Relaxed crystal structures

Ta2Ni3 (P4/nmm), relaxed in r2SCAN+rVV10:
{"group": "P4/nmm", "origin": 2, "cell": {"a": 3.132, "c": 13.581}, "sites": [["Ta", "2c", 0.25, 0.25, 0.0677], ["Ta", "2c", 0.25, 0.25, 0.6439], ["Ni", "2c", 0.25, 0.25, 0.2605], ["Ni", "2c", 0.25, 0.25, 0.4521], ["Ni", "2c", 0.25, 0.25, 0.8364]]}

ScTaCN (P4/nmm), relaxed in r2SCAN+rVV10:
{"group": "P4/nmm", "origin": 2, "cell": {"a": 3.149, "c": 8.962}, "sites": [["Ta", "2c", 0.25, 0.25, 0.1234], ["N", "2c", 0.25, 0.25, 0.3731], ["Sc", "2c", 0.25, 0.25, 0.6241], ["C", "2c", 0.25, 0.25, 0.8771]]}

ScTa2C2N (P4/nmm), relaxed in r2SCAN+rVV10:
{"group": "P4/nmm", "origin": 2, "cell": {"a": 3.153, "c": 13.373}, "sites": [["Ta", "2c", 0.25, 0.25, 0.0825], ["C", "2c", 0.25, 0.25, 0.2491], ["Sc", "2c", 0.25, 0.25, 0.4181], ["N", "2c", 0.25, 0.25, 0.5858], ["Ta", "2c", 0.25, 0.25, 0.7502], ["C", "2c", 0.25, 0.25, 0.9163]]}

HfTaC2 (P4/nmm), relaxed in r2SCAN+rVV10:
{"group": "P4/nmm", "origin": 2, "cell": {"a": 3.21, "c": 9.06}, "sites": [["Ta", "2c", 0.25, 0.25, 0.1257], ["C", "2c", 0.25, 0.25, 0.3684], ["Hf", "2c", 0.25, 0.25, 0.626], ["C", "2c", 0.25, 0.25, 0.8794]]}

LuTaCN (P4/nmm), relaxed in r2SCAN+rVV10:
{"group": "P4/nmm", "origin": 2, "cell": {"a": 3.221, "c": 9.216}, "sites": [["Ta", "2c", 0.25, 0.25, 0.1183], ["N", "2c", 0.25, 0.25, 0.3688], ["Lu", "2c", 0.25, 0.25, 0.6291], ["C", "2c", 0.25, 0.25, 0.883]]}

LuTa3C3N (P4/nmm), relaxed in LDA:
{"group": "P4/nmm", "origin": 2, "cell": {"a": 3.153, "c": 17.896}, "sites": [["Ta", "2c", 0.25, 0.25, 0.0626], ["C", "2c", 0.25, 0.25, 0.185], ["Ta", "2c", 0.25, 0.25, 0.307], ["N", "2c", 0.25, 0.25, 0.4324], ["Lu", "2c", 0.25, 0.25, 0.5648], ["C", "2c", 0.25, 0.25, 0.6931], ["Ta", "2c", 0.25, 0.25, 0.8152], ["C", "2c", 0.25, 0.25, 0.9391]]}

LuTaCN (P4/nmm), relaxed in LDA:
{"group": "P4/nmm", "origin": 2, "cell": {"a": 3.192, "c": 18.135}, "sites": [["Ta", "2c", 0.25, 0.25, 0.0602], ["C", "2c", 0.25, 0.25, 0.1804], ["Lu", "2c", 0.25, 0.25, 0.3072], ["N", "2c", 0.25, 0.25, 0.4356], ["Lu", "2c", 0.25, 0.25, 0.5645], ["N", "2c", 0.25, 0.25, 0.6959], ["Ta", "2c", 0.25, 0.25, 0.8184], ["C", "2c", 0.25, 0.25, 0.939]]}

MgTaCO (P4/nmm), relaxed in r2SCAN+rVV10:
{"group": "P4/nmm", "origin": 2, "cell": {"a": 3.083, "c": 8.812}, "sites": [["Ta", "2c", 0.25, 0.25, 0.1198], ["O", "2c", 0.25, 0.25, 0.384], ["Mg", "2c", 0.25, 0.25, 0.6171], ["C", "2c", 0.25, 0.25, 0.8699]]}
